Relaxed surfaces of ZrCuSi (Pnma)

Miller indices refer to the conventional cell with roughly a = 6.5 Å, b = 3.9 Å, c = 7.3 Å. A slab's termination, or an adsorbate's site, needn't be the most stable one. Unless it was free, the lattice is the bulk crystal's, which may come from another functional.

A (210) slab with S added as an adsorbate (Cu16SSi16Zr16), relaxed in r2SCAN with the first 24 atoms held:
49
Lattice="7.2414 0 0 0 10.2013 0 0 0 24.078" pbc="T T F"
Si 0.827 0.352 6.282
Si 2.793 5.452 6.282
Zr 2.168 2.798 6.541
Zr 1.453 7.898 6.541
Cu 0.493 4.969 6.956
Cu 3.128 10.07 6.956
Cu 6.741 2.153 7.204
Cu 4.121 7.254 7.204
Zr 4.993 4.468 7.621
Zr 5.87 9.569 7.621
Si 4.399 1.734 7.663
Si 6.463 6.834 7.663
Si 0.736 3.408 8.779
Si 2.885 8.509 8.779
Zr 1.402 0.742 9.022
Zr 2.218 5.842 9.022
Cu 3.101 2.942 9.317
Cu 0.52 8.043 9.317
Cu 4.14 0.08 9.724
Cu 6.723 5.181 9.724
Zr 5.831 2.3 10.097
Zr 5.031 7.4 10.097
Si 4.355 4.684 10.301
Si 6.507 9.785 10.301
Si 2.885 1.359 11.265
Si 0.752 6.453 11.321
Zr 1.415 3.748 11.464
Zr 2.201 8.847 11.499
Cu 0.507 0.869 11.843
Cu 3.087 5.973 11.871
Cu 4.152 3.093 12.237
Cu 6.724 8.181 12.285
Zr 5.019 0.199 12.565
Zr 5.822 5.314 12.575
Si 6.525 2.655 12.794
Si 4.377 7.735 12.764
Si 2.856 4.291 13.849
Zr 2.208 1.618 13.917
Si 0.694 9.451 13.899
Zr 1.474 6.753 14.116
Cu 3.05 9.168 14.333
Cu 0.529 3.909 14.368
Cu 6.731 1.105 14.637
Cu 4.203 5.952 14.731
Zr 5.096 3.265 15.047
Zr 5.621 8.296 15.083
Si 4.434 0.702 15.238
Si 6.513 5.697 15.28
S 3.181 7.54 15.955

A (210) slab with S added as an adsorbate (Cu16SSi16Zr16), relaxed in r2SCAN with the first 24 atoms held:
49
Lattice="7.2414 0 0 0 10.2013 0 0 0 24.078" pbc="T T F"
Si 0.827 0.352 6.282
Si 2.793 5.452 6.282
Zr 2.168 2.798 6.541
Zr 1.453 7.898 6.541
Cu 0.493 4.969 6.956
Cu 3.128 10.07 6.956
Cu 6.741 2.153 7.204
Cu 4.121 7.254 7.204
Zr 4.993 4.468 7.621
Zr 5.87 9.569 7.621
Si 4.399 1.734 7.663
Si 6.463 6.834 7.663
Si 0.736 3.408 8.779
Si 2.885 8.509 8.779
Zr 1.402 0.742 9.022
Zr 2.218 5.842 9.022
Cu 3.101 2.942 9.317
Cu 0.52 8.043 9.317
Cu 4.14 0.08 9.724
Cu 6.723 5.181 9.724
Zr 5.831 2.3 10.097
Zr 5.031 7.4 10.097
Si 4.355 4.684 10.301
Si 6.507 9.785 10.301
Si 2.867 1.361 11.298
Si 0.735 6.472 11.266
Zr 1.41 3.75 11.471
Zr 2.222 8.841 11.475
Cu 3.103 5.974 11.838
Cu 0.512 0.851 11.88
Cu 4.158 3.078 12.271
Cu 6.733 8.226 12.259
Zr 5.844 5.32 12.535
Zr 5 0.231 12.589
Si 6.516 2.647 12.801
Si 4.378 7.736 12.788
Si 2.857 4.355 13.823
Zr 1.386 6.673 13.939
Si 0.807 9.416 13.92
Zr 2.291 1.595 14.029
Cu 0.523 3.91 14.334
Cu 3.121 8.936 14.345
Cu 6.754 1.075 14.607
Cu 4.13 6.165 14.616
Zr 5.03 3.261 15.049
Zr 5.848 8.263 15.038
Si 6.436 5.642 15.291
Si 4.535 0.367 15.352
S 3.365 1.885 16.409
